Relaxed surfaces of V3Ni (Pm-3n)

Miller indices refer to the conventional cell with roughly a = 4.6 Å. A slab's termination, or an adsorbate's site, needn't be the most stable one. Unless it was free, the lattice is the bulk crystal's, which may come from another functional.

A (100) slab (6 Ni and 18 V atoms, net moment 2.3 μB), relaxed in r2SCAN with the first 8 atoms held:
24
Lattice="4.6403 0 0 -0.004 4.6403 0 0 0 27.3231" pbc="T T F"
V 1.158 0.003 11.921
Ni 2.318 2.32 11.921
V 3.479 4.638 11.921
V -0.002 2.32 13.081
Ni 0 0 14.242
V 2.316 1.163 14.242
V 2.32 3.478 14.242
V -0.002 2.32 15.402
V 1.136 4.64 7.221
Ni 2.324 2.318 7.421
V 3.459 0 7.501
V 0.042 2.32 8.345
Ni 0.026 0 9.629
V 2.305 1.152 9.626
V 2.303 3.488 9.624
V 4.624 2.32 10.758
Ni 2.32 2.328 16.55
V 1.169 4.64 16.559
V 3.47 4.639 16.557
V 0 2.329 17.751
V 2.323 1.167 18.81
Ni 0.003 0.01 18.869
V 2.32 3.449 18.869
V 0 2.321 20.026

A (100) slab (12 Ni and 36 V atoms, net moment 2.5 μB), relaxed in r2SCAN:
48
Lattice="6.5595 0 0 0 6.5653 0 0 0 28.4834" pbc="T T F"
V 1.636 1.641 7.326
Ni 0.042 0.042 8.525
V 4.101 0.796 8.522
V 5.693 2.504 8.486
Ni 3.22 3.224 8.549
V 0.795 4.106 8.525
V 2.503 5.7 8.484
V 4.918 4.925 9.481
V 1.627 1.63 9.6
Ni 3.261 0.015 10.789
V 5.724 0.81 10.775
V 4.131 2.48 10.772
Ni 0.012 3.265 10.789
V 2.476 4.136 10.771
V 0.809 5.731 10.776
V 1.642 1.647 11.924
V 4.923 4.93 11.928
Ni 0.005 0.005 13.094
V 4.103 0.823 13.077
V 5.736 2.463 13.078
Ni 3.277 3.28 13.093
V 0.82 4.109 13.075
V 2.46 5.743 13.079
V 1.639 1.646 14.245
V 4.921 4.929 14.238
V 5.739 0.826 15.408
V 4.1 2.461 15.405
Ni 6.555 3.288 15.389
V 2.456 4.106 15.406
V 0.824 5.746 15.406
Ni 3.283 6.563 15.39
V 1.637 1.647 16.556
V 4.917 4.93 16.56
V 4.083 0.853 17.713
V 5.751 2.448 17.707
Ni 3.298 3.297 17.694
V 0.835 4.093 17.709
V 2.429 5.763 17.712
Ni 6.548 6.548 17.694
V 4.932 4.912 18.883
V 1.641 1.643 19.003
Ni 3.339 6.507 19.934
V 5.765 0.823 19.959
V 4.057 2.418 19.999
Ni 6.518 3.325 19.958
V 2.459 4.078 19.961
V 0.867 5.787 19.997
V 4.923 4.923 21.158

A (211) slab (12 Ni and 36 V atoms), relaxed in r2SCAN:
48
Lattice="6.5653 0 0 0 8.0354 0 0 0 24.9792" pbc="T T F"
V 2.185 3.555 7.327
V 4.38 7.573 7.327
V 1.634 0.543 7.699
V 4.932 4.56 7.699
Ni 6.489 2.563 7.936
Ni 0.077 6.581 7.936
V 3.989 2.027 8.277
V 2.577 6.045 8.277
V 5.756 0.645 9.213
V 0.809 4.663 9.213
V 1.677 1.996 9.616
V 4.888 6.013 9.616
Ni 3.305 0.009 9.677
Ni 3.26 4.026 9.677
V 5.701 3.365 10.12
V 0.864 7.383 10.12
V 4.109 2.009 11.073
V 2.457 6.027 11.072
Ni 0.006 1.343 11.539
V 1.638 3.344 11.534
Ni 6.559 5.36 11.539
V 4.927 7.362 11.534
V 2.463 0.674 12.017
V 4.102 4.691 12.017
V 5.746 3.354 12.962
V 0.819 7.372 12.962
V 4.921 0.683 13.446
Ni 3.289 2.685 13.44
V 1.644 4.701 13.445
Ni 3.276 6.703 13.44
V 0.826 2.018 13.907
V 5.739 6.036 13.907
V 2.419 0.662 14.859
V 4.146 4.68 14.859
Ni 6.543 0.001 15.302
Ni 0.023 4.019 15.302
V 4.96 2.032 15.363
V 1.606 6.049 15.364
V 2.474 3.382 15.766
V 4.092 7.4 15.766
V 0.706 2 16.703
V 5.859 6.018 16.703
Ni 3.206 1.465 17.044
Ni 3.359 5.482 17.044
V 4.916 3.485 17.28
V 1.649 7.503 17.28
V 5.468 0.472 17.652
V 1.097 4.49 17.652

A (111) slab (16 Ni and 48 V atoms), relaxed in r2SCAN:
64
Lattice="6.563 0 0 0.0046 11.37 0 0 0 25.2739" pbc="T T F"
Ni 6.559 0.031 7.573
V 2.587 0.297 7.977
V 4.973 2.066 7.974
V 2.3 3.168 8.004
V 5.897 6.07 7.99
V 1.581 7.863 8.005
V 5.608 8.979 7.997
Ni 6.542 3.774 8.718
Ni 3.306 9.437 8.754
V 4.905 0.054 9.303
V 0.878 1.404 9.337
V 4.049 4.282 9.303
V 1.649 5.723 9.264
V 4.142 7.092 9.313
V 0.794 9.935 9.335
Ni 3.299 1.891 9.967
Ni 6.56 7.592 9.977
V 5.729 2.36 10.627
V 1.655 3.811 10.603
V 5.733 5.224 10.583
V 2.45 8.013 10.617
V 4.946 9.484 10.637
V 2.47 10.905 10.625
Ni 6.552 0.004 11.308
Ni 3.275 5.686 11.308
V 4.103 3.327 11.941
V 0.813 6.154 11.948
V 4.096 0.474 11.974
V 1.645 1.901 11.958
V 4.928 7.577 11.964
V 0.837 9.004 11.966
Ni 6.558 3.796 12.634
Ni 3.287 9.472 12.64
V 5.744 1.424 13.3
V 2.445 4.265 13.308
V 4.917 5.692 13.31
V 2.469 7.114 13.326
V 5.741 9.941 13.333
V 1.636 11.367 13.316
Ni 3.287 1.894 13.966
Ni 0.006 7.583 13.966
V 0.811 2.364 14.649
V 4.898 3.784 14.637
V 4.116 10.908 14.647
V 0.831 5.256 14.657
V 4.112 8.044 14.691
V 1.627 9.457 14.671
Ni 6.541 0.007 15.307
Ni 3.284 5.677 15.297
V 2.399 0.494 15.937
V 2.488 3.333 15.939
V 4.935 1.844 15.971
V 5.703 6.176 15.961
V 1.633 7.545 16.01
V 5.796 8.986 15.97
Ni 6.539 3.831 16.52
Ni 3.302 9.494 16.556
V 0.689 1.601 17.297
V 4.237 4.289 17.277
V 1.7 5.406 17.269
V 3.949 7.199 17.284
V 0.981 10.1 17.27
V 4.872 11.202 17.3
Ni 3.28 1.866 17.702

A (210) slab (20 Ni and 60 V atoms), relaxed in r2SCAN:
80
Lattice="4.6403 0 0 0.0161 20.7529 0 0 0 24.9375" pbc="T T F"
Ni 4.649 20.634 7.49
V 4.627 4.227 7.886
V 0.025 14.627 7.916
V 2.397 10.84 8.21
V 2.314 0.511 8.258
V 2.295 5.642 8.258
V 2.339 16.064 8.302
V 1.164 8.274 8.406
Ni 2.344 13.503 8.4
Ni 2.311 3.085 8.454
V 3.41 8.278 8.52
V 1.221 18.673 8.475
V 3.441 18.675 8.482
V 4.635 2.104 8.845
V 0.029 12.46 8.8
Ni 4.63 6.226 9.309
Ni 0.014 16.646 9.295
V 0.037 10.397 9.815
V 4.636 0.033 9.881
V 2.345 11.895 10.328
V 2.315 1.511 10.42
V 1.148 4.157 10.398
V 3.479 4.16 10.396
V 2.307 6.733 10.387
Ni 2.319 9.347 10.439
V 1.166 14.534 10.379
V 3.505 14.536 10.377
V 2.331 17.114 10.408
Ni 2.328 19.729 10.455
V 0.023 8.312 10.923
V 4.652 18.691 10.959
Ni 4.636 2.078 11.43
Ni 0.016 12.459 11.394
V 4.639 6.212 11.944
V 4.65 16.582 11.945
V 1.165 10.389 12.449
V 3.498 10.381 12.432
V 2.337 12.977 12.435
V 2.316 2.605 12.456
Ni 2.322 5.189 12.469
V 2.328 7.772 12.482
Ni 2.33 15.565 12.469
V 2.324 18.153 12.502
V 1.163 20.749 12.505
V 3.495 20.741 12.488
V 0.005 4.166 12.994
V 4.651 14.548 12.992
Ni 0.008 8.3 13.508
Ni 4.644 18.672 13.544
V 4.621 2.066 14.014
V 4.649 12.439 13.978
Ni 2.325 1.03 14.499
V 1.165 6.217 14.541
V 3.496 6.22 14.539
V 2.33 8.867 14.517
Ni 2.333 11.402 14.482
V 2.329 14.016 14.529
V 2.337 3.645 14.55
V 1.156 16.594 14.56
V 3.494 16.597 14.558
V 2.316 19.236 14.609
V 0.009 10.345 15.057
V 4.624 20.734 15.122
Ni 0.014 4.152 15.628
Ni 4.646 14.485 15.643
V 0.01 8.274 16.092
V 4.632 18.671 16.137
V 1.233 2.1 16.417
V 3.48 2.105 16.531
Ni 2.333 7.293 16.483
V 1.218 12.455 16.455
V 3.441 12.458 16.462
Ni 2.317 17.628 16.537
V 2.321 15.067 16.635
V 2.349 4.736 16.679
V 2.33 9.866 16.679
V 2.264 20.291 16.728
V 4.636 16.503 17.021
V 0.018 6.151 17.052
Ni 0.011 10.497 17.448

A (110) slab (8 Ni and 24 V atoms, net moment 2.6 μB), relaxed in r2SCAN with the first 12 atoms held:
32
Lattice="4.6403 0 0 0.004 6.563 0 0 0 26.8656" pbc="T T F"
V 2.316 0.822 11.382
V 4.635 2.461 11.384
V 1.161 4.926 12.2
V 3.476 4.922 12.204
V 4.638 0.824 13.021
V 2.316 2.463 13.023
Ni 2.314 0.002 13.843
Ni 4.636 3.283 13.843
V 2.316 4.104 14.663
V 4.635 5.743 14.665
V 1.156 1.645 15.482
V 3.472 1.641 15.486
Ni 2.314 0.136 7.511
Ni 4.637 3.147 7.511
V 2.317 3.992 8.016
V 4.638 5.854 8.016
V 1.156 1.641 9.032
V 3.475 1.642 9.031
V 4.637 4.145 9.697
V 2.318 5.7 9.696
Ni 2.316 3.311 10.565
Ni 4.638 6.535 10.564
V 4.635 4.102 16.31
V 2.315 5.745 16.309
Ni 4.633 0.018 17.077
Ni 2.315 3.268 17.077
V 2.313 0.836 18.004
V 4.634 2.449 18.004
V 1.156 4.924 18.652
V 3.476 4.925 18.652
V 4.634 0.688 19.635
V 2.312 2.599 19.634

A (321) slab (18 Ni and 54 V atoms), relaxed in r2SCAN:
72
Lattice="8.0354 0 0 2.6774 10.0284 0 0 0 25.1014" pbc="T T F"
V 3.272 7.986 7.332
V 4.949 5.385 7.531
V 7.575 1.514 7.559
V 8.799 6.712 7.732
V 4.594 0.938 7.79
Ni 9.255 9.249 7.778
Ni 5.289 9.36 7.815
V 3.334 3.448 7.961
V 8.574 4.039 8.418
V 2.035 1.642 8.619
V 6.019 3.141 8.784
Ni 2.684 5.726 8.755
V 7.307 8.247 8.835
Ni 6.762 5.773 8.906
V 4.62 7.346 9.17
V 3.319 9.858 9.231
V 6.003 0.59 9.736
V 10.027 8.043 9.781
Ni 8.039 2.146 10.094
Ni 4.026 2.173 10.093
V 4.693 4.644 10.051
V 6.075 9.682 10.084
V 2.011 3.772 10.339
V 8.725 6.24 10.382
V 7.369 4.455 10.975
V 6.02 6.986 11.012
V 2.026 1.075 11.324
V 3.341 6.085 11.294
Ni 4.023 8.592 11.328
Ni 8.029 8.581 11.299
V 7.355 0.174 11.629
V 6.028 2.702 11.608
V 4.694 0.902 12.234
V 3.349 3.418 12.24
V 8.703 2.518 12.545
Ni 1.344 5.016 12.551
Ni 5.361 5.016 12.55
V 2.019 7.513 12.557
V 7.373 6.613 12.861
V 6.029 9.129 12.868
V 4.694 7.33 13.493
V 3.367 9.857 13.472
Ni 2.693 1.45 13.802
Ni 6.7 1.44 13.773
V 7.382 3.947 13.807
V 8.697 8.957 13.777
V 4.702 3.046 14.089
V 3.354 5.577 14.126
V 1.997 3.791 14.719
V 8.711 6.26 14.763
V 4.647 0.349 15.017
Ni 2.683 7.885 15.007
Ni 6.697 7.858 15.008
V 6.029 5.388 15.05
V 0.696 1.988 15.32
V 4.719 9.441 15.366
V 7.404 0.174 15.871
V 6.102 2.685 15.931
Ni 3.961 4.258 16.195
V 3.416 1.785 16.266
Ni 8.038 4.305 16.346
V 4.704 6.89 16.317
V 8.688 8.389 16.482
V 2.149 5.993 16.683
V 7.39 6.583 17.14
Ni 5.434 0.671 17.285
Ni 1.467 0.783 17.324
V 6.129 9.094 17.311
V 1.923 3.319 17.369
V 3.149 8.517 17.542
V 5.772 4.649 17.57
V 7.45 2.046 17.769

A (221) slab (14 Ni and 42 V atoms, net moment 0.1 μB), relaxed in r2SCAN with the first 20 atoms held:
56
Lattice="6.563 0 0 3.2763 9.8456 0 0 0 25.0005" pbc="T T F"
V 8.195 9.299 10.759
V 7.382 3.002 11.147
Ni 6.558 5.467 11.146
V 5.735 7.931 11.146
V 4.921 1.635 11.534
V 0.818 0.27 11.92
V 2.456 5.193 11.92
Ni 3.275 7.654 11.92
V 4.916 3.828 12.305
V 2.456 2.461 12.692
V 7.379 7.377 12.694
Ni 6.555 9.842 12.693
V 4.918 6.01 13.081
Ni 6.559 2.184 13.466
V 7.378 4.645 13.466
V 9.016 9.568 13.466
V 4.913 8.203 13.852
V 4.099 1.907 14.24
Ni 3.276 4.371 14.24
V 2.453 6.836 14.239
V 5.96 1.969 7.302
V 7.59 6.715 7.385
Ni 6.571 4.419 7.53
V 1.591 0.206 7.789
V 3.92 4.181 7.967
V 8.916 9.15 8.052
Ni 3.303 6.65 8.236
V 1.643 2.664 8.479
V 4.14 1.396 8.832
V 5.733 6.359 8.844
Ni 6.595 8.728 8.903
V 1.641 4.918 9.276
V 5.679 3.525 9.549
Ni 6.554 1.086 9.643
V 4.069 8.498 9.647
V 8.191 7.108 9.989
V 2.442 0.832 10.335
Ni 3.264 3.281 10.373
V 4.146 5.705 10.373
V 1.63 0.519 14.633
V 5.682 4.13 15.034
Ni 6.559 6.541 14.983
V 7.377 8.983 15.032
V 1.628 2.756 15.346
V 5.772 1.36 15.751
V 4.12 6.235 15.79
Ni 3.285 8.758 15.808
V 1.649 4.952 16.102
Ni 3.244 1.046 16.409
V 3.977 3.421 16.63
V 5.641 8.334 16.577
V 8.217 7.149 16.839
Ni 6.588 3.277 17.107
V 0.991 0.962 17.257
V 5.926 5.69 17.362
V 8.13 9.641 17.493

A (310) slab (14 Ni and 42 V atoms, net moment 0.6 μB), relaxed in r2SCAN with the first 20 atoms held:
56
Lattice="4.6403 0 0 0.0121 14.6742 0 0 0 24.4681" pbc="T T F"
V 2.324 6.237 10.583
V 0.01 9.908 10.582
Ni 4.64 1.468 10.95
Ni 2.326 8.805 10.95
V 4.643 7.702 11.318
V 2.328 11.373 11.317
V 1.173 13.944 11.683
V 3.488 13.938 11.685
V 0.006 5.506 12.05
V 2.32 1.835 12.051
Ni 2.322 4.403 12.418
Ni 4.648 11.74 12.418
V 4.639 3.3 12.785
V 2.324 6.971 12.784
V 1.169 9.542 13.151
V 3.484 9.536 13.152
V 0.002 1.104 13.518
V 2.328 12.107 13.518
Ni 2.318 0.001 13.885
Ni 4.644 7.338 13.885
V 1.263 12.329 7.317
V 2.346 0.319 7.576
V 3.481 12.519 7.553
V 0.012 4.101 7.803
Ni 2.323 2.921 8.113
Ni 4.605 10.268 8.152
V 2.322 5.484 8.323
V 4.641 1.824 8.36
V 1.214 8.091 8.742
V 3.512 8.068 8.87
V 2.303 10.599 9.029
V 0.041 14.334 9.085
Ni 0.025 5.919 9.447
Ni 2.304 13.201 9.54
V 2.328 1.061 9.813
V 0.021 12.124 9.873
V 1.153 3.671 10.204
V 3.491 3.682 10.209
V 2.324 2.57 14.268
V 4.643 13.544 14.268
V 1.16 5.124 14.61
V 3.489 5.127 14.606
V 2.325 7.717 14.989
V 0.009 11.345 14.971
Ni 2.326 10.24 15.317
Ni 0.003 2.92 15.394
V 4.647 9.166 15.719
V 2.317 12.778 15.813
V 1.168 0.772 15.939
V 3.43 0.79 16.026
V 4.64 6.966 16.396
V 2.337 3.367 16.495
Ni 4.619 13.355 16.631
Ni 2.32 5.908 16.727
V 0.008 4.677 17.094
V 2.323 8.438 17.169
